Relaxed structures from a DFT study of NH3 adsorbed on bare Re(0001)

They can include metastable forms and reference structures, such as a clean host or a free molecule. Learned potentials proposed many of the starting structures, and made any amorphous part.

A slab (H3NRe64), relaxed in r2SCAN+rVV10 with the first 32 atoms held:
68
Lattice="11.0061 0 0 -5.503 9.5315 0 0 0 24" pbc="T T F"
Re 0 1.589 5
Re 2.752 1.589 5
Re 5.503 1.589 5
Re 8.255 1.589 5
Re -1.376 3.971 5
Re 1.376 3.971 5
Re 4.127 3.971 5
Re 6.879 3.971 5
Re -2.752 6.354 5
Re 0 6.354 5
Re 2.752 6.354 5
Re 5.503 6.354 5
Re -4.127 8.737 5
Re -1.376 8.737 5
Re 1.376 8.737 5
Re 4.127 8.737 5
Re 1.376 0.794 7.226
Re 4.127 0.794 7.226
Re 6.879 0.794 7.226
Re 9.63 0.794 7.226
Re 0 3.177 7.226
Re 2.752 3.177 7.226
Re 5.503 3.177 7.226
Re 8.255 3.177 7.226
Re -1.376 5.56 7.226
Re 1.376 5.56 7.226
Re 4.127 5.56 7.226
Re 6.879 5.56 7.226
Re -2.752 7.943 7.226
Re 0 7.943 7.226
Re 2.752 7.943 7.226
Re 5.503 7.943 7.226
Re -0.005 1.587 9.512
Re 2.749 1.604 9.529
Re 5.503 1.589 9.516
Re 8.252 1.59 9.52
Re -1.381 3.971 9.51
Re 1.385 3.966 9.527
Re 4.113 3.966 9.529
Re 6.879 3.972 9.511
Re -2.754 6.356 9.52
Re -0.003 6.359 9.51
Re 2.75 6.359 9.512
Re 5.502 6.359 9.512
Re -4.132 8.736 9.512
Re -1.376 8.737 9.511
Re 1.374 8.738 9.52
Re 4.125 8.738 9.52
Re 1.374 0.777 11.592
Re 4.135 0.777 11.594
Re 6.88 0.794 11.608
Re 9.635 0.794 11.61
Re -0.017 3.179 11.591
Re 5.52 3.179 11.595
Re 8.255 3.177 11.611
Re -1.374 5.559 11.606
Re 1.366 5.573 11.591
Re 4.142 5.572 11.591
Re 6.879 5.559 11.608
Re -2.751 7.943 11.608
Re 0.001 7.941 11.611
Re 2.754 7.94 11.609
Re 5.502 7.944 11.617
Re 2.749 3.178 11.705
N 2.752 3.175 13.969
H 1.91 2.736 14.331
H 3.554 2.663 14.327
H 2.795 4.123 14.331

A slab (H3NRe64), relaxed in rev-vdW-DF2 with the first 32 atoms held:
68
Lattice="11.06 0 0 -5.53 9.5782 0 0 0 24.1176" pbc="T T F"
Re 0 1.597 5.024
Re 2.765 1.597 5.024
Re 5.53 1.597 5.024
Re 8.295 1.597 5.024
Re -1.383 3.99 5.024
Re 1.383 3.99 5.024
Re 4.147 3.99 5.024
Re 6.913 3.99 5.024
Re -2.766 6.385 5.024
Re 0 6.385 5.024
Re 2.766 6.385 5.024
Re 5.53 6.385 5.024
Re -4.147 8.78 5.024
Re -1.383 8.78 5.024
Re 1.383 8.78 5.024
Re 4.147 8.78 5.024
Re 1.383 0.798 7.261
Re 4.147 0.798 7.261
Re 6.913 0.798 7.261
Re 9.677 0.798 7.261
Re 0 3.193 7.261
Re 2.765 3.193 7.261
Re 5.53 3.193 7.261
Re 8.295 3.193 7.261
Re -1.383 5.587 7.261
Re 1.383 5.587 7.261
Re 4.147 5.587 7.261
Re 6.913 5.587 7.261
Re -2.766 7.982 7.261
Re 0 7.982 7.261
Re 2.765 7.982 7.261
Re 5.53 7.982 7.261
Re 0.011 1.59 9.569
Re 2.752 1.59 9.571
Re 5.531 1.596 9.556
Re 8.291 1.595 9.554
Re -1.384 3.995 9.555
Re 1.382 3.994 9.557
Re 4.147 3.995 9.556
Re 6.911 3.992 9.562
Re -2.764 6.384 9.556
Re -0.001 6.386 9.563
Re 2.764 6.386 9.564
Re 5.526 6.383 9.556
Re -4.149 8.794 9.571
Re -1.382 8.78 9.56
Re 1.381 8.78 9.563
Re 4.144 8.778 9.557
Re 9.662 0.799 11.648
Re -0.008 3.206 11.648
Re 2.78 3.204 11.649
Re 5.528 7.963 11.649
Re 4.166 0.799 11.651
Re 6.915 0.797 11.666
Re 5.531 3.191 11.662
Re 8.298 3.191 11.66
Re -1.381 5.585 11.666
Re 1.386 5.583 11.665
Re 4.148 5.587 11.671
Re 6.914 5.586 11.662
Re -2.756 7.965 11.651
Re 0.002 7.98 11.663
Re 2.77 7.98 11.665
Re 1.381 0.798 11.751
N 1.383 0.795 14.025
H 0.548 0.322 14.387
H 2.209 0.306 14.385
H 1.393 1.753 14.39

A slab (H3NRe64), relaxed in vdW-DF2 with the first 32 atoms held:
68
Lattice="11.3362 0 0 -5.6681 9.8175 0 0 0 24.72" pbc="T T F"
Re 0 1.637 5.15
Re 2.835 1.637 5.15
Re 5.668 1.637 5.15
Re 8.503 1.637 5.15
Re -1.417 4.09 5.15
Re 1.417 4.09 5.15
Re 4.251 4.09 5.15
Re 7.085 4.09 5.15
Re -2.835 6.545 5.15
Re 0 6.545 5.15
Re 2.835 6.545 5.15
Re 5.668 6.545 5.15
Re -4.251 8.999 5.15
Re -1.417 8.999 5.15
Re 1.417 8.999 5.15
Re 4.251 8.999 5.15
Re 1.417 0.818 7.443
Re 4.251 0.818 7.443
Re 7.085 0.818 7.443
Re 9.919 0.818 7.443
Re 0 3.272 7.443
Re 2.835 3.272 7.443
Re 5.668 3.272 7.443
Re 8.503 3.272 7.443
Re -1.417 5.727 7.443
Re 1.417 5.727 7.443
Re 4.251 5.727 7.443
Re 7.085 5.727 7.443
Re -2.835 8.181 7.443
Re 0 8.181 7.443
Re 2.835 8.181 7.443
Re 5.668 8.181 7.443
Re 0.013 1.629 9.816
Re 2.819 1.629 9.818
Re 5.67 1.636 9.799
Re 8.499 1.635 9.798
Re -1.418 4.094 9.798
Re 1.417 4.093 9.801
Re 4.251 4.094 9.8
Re 7.083 4.091 9.805
Re -2.833 6.544 9.799
Re -0.001 6.545 9.806
Re 2.832 6.546 9.807
Re 5.665 6.543 9.799
Re -4.252 9.016 9.818
Re -1.417 8.999 9.804
Re 1.416 9 9.807
Re 4.248 8.998 9.801
Re 4.274 0.819 11.943
Re 9.902 0.819 11.941
Re -0.009 3.287 11.94
Re 2.851 3.285 11.941
Re -2.823 8.161 11.943
Re 5.665 8.16 11.941
Re 1.417 0.818 12.047
Re 7.088 0.817 11.958
Re 5.67 3.271 11.954
Re 8.505 3.27 11.952
Re -1.414 5.725 11.958
Re 1.421 5.722 11.956
Re 4.252 5.726 11.963
Re 7.087 5.725 11.954
Re 0.003 8.179 11.955
Re 2.84 8.179 11.956
N 1.416 0.819 14.419
H 0.611 0.312 14.786
H 2.258 0.375 14.786
H 1.379 1.77 14.785

A slab (H3NRe64), relaxed in RPBE with the first 32 atoms held:
68
Lattice="11.1348 0 0 -5.5674 9.643 0 0 0 24.2808" pbc="T T F"
Re 0 1.608 5.059
Re 2.784 1.608 5.059
Re 5.567 1.608 5.059
Re 8.352 1.608 5.059
Re -1.392 4.018 5.059
Re 1.392 4.018 5.059
Re 4.175 4.018 5.059
Re 6.96 4.018 5.059
Re -2.784 6.428 5.059
Re 0 6.428 5.059
Re 2.784 6.428 5.059
Re 5.567 6.428 5.059
Re -4.175 8.839 5.059
Re -1.392 8.839 5.059
Re 1.392 8.839 5.059
Re 4.175 8.839 5.059
Re 1.392 0.803 7.311
Re 4.175 0.803 7.311
Re 6.96 0.803 7.311
Re 9.743 0.803 7.311
Re 0 3.214 7.311
Re 2.784 3.214 7.311
Re 5.567 3.214 7.311
Re 8.352 3.214 7.311
Re -1.392 5.625 7.311
Re 1.392 5.625 7.311
Re 4.175 5.625 7.311
Re 6.96 5.625 7.311
Re -2.784 8.036 7.311
Re 0 8.036 7.311
Re 2.784 8.036 7.311
Re 5.567 8.036 7.311
Re 0.012 1.6 9.639
Re 2.769 1.6 9.641
Re 5.569 1.607 9.62
Re 8.348 1.606 9.619
Re -1.393 4.021 9.619
Re 1.392 4.021 9.622
Re 4.176 4.021 9.621
Re 6.958 4.019 9.628
Re -2.783 6.428 9.62
Re -0.001 6.429 9.628
Re 2.783 6.429 9.629
Re 5.564 6.427 9.621
Re -1.392 8.839 9.626
Re 1.391 8.84 9.629
Re 4.173 8.838 9.622
Re -4.177 8.855 9.641
Re 4.196 0.804 11.727
Re 6.962 0.803 11.741
Re 9.727 0.804 11.724
Re -0.008 3.228 11.724
Re 2.799 3.226 11.724
Re 5.569 3.213 11.738
Re 8.354 3.213 11.736
Re -1.39 5.623 11.741
Re 1.396 5.622 11.74
Re 4.176 5.625 11.746
Re 6.961 5.625 11.738
Re -2.774 8.019 11.727
Re 0.003 8.034 11.739
Re 2.788 8.034 11.74
Re 5.565 8.017 11.724
Re 1.391 0.804 11.844
N 1.393 0.804 14.168
H 0.584 0.298 14.535
H 2.237 0.357 14.531
H 1.36 1.758 14.533
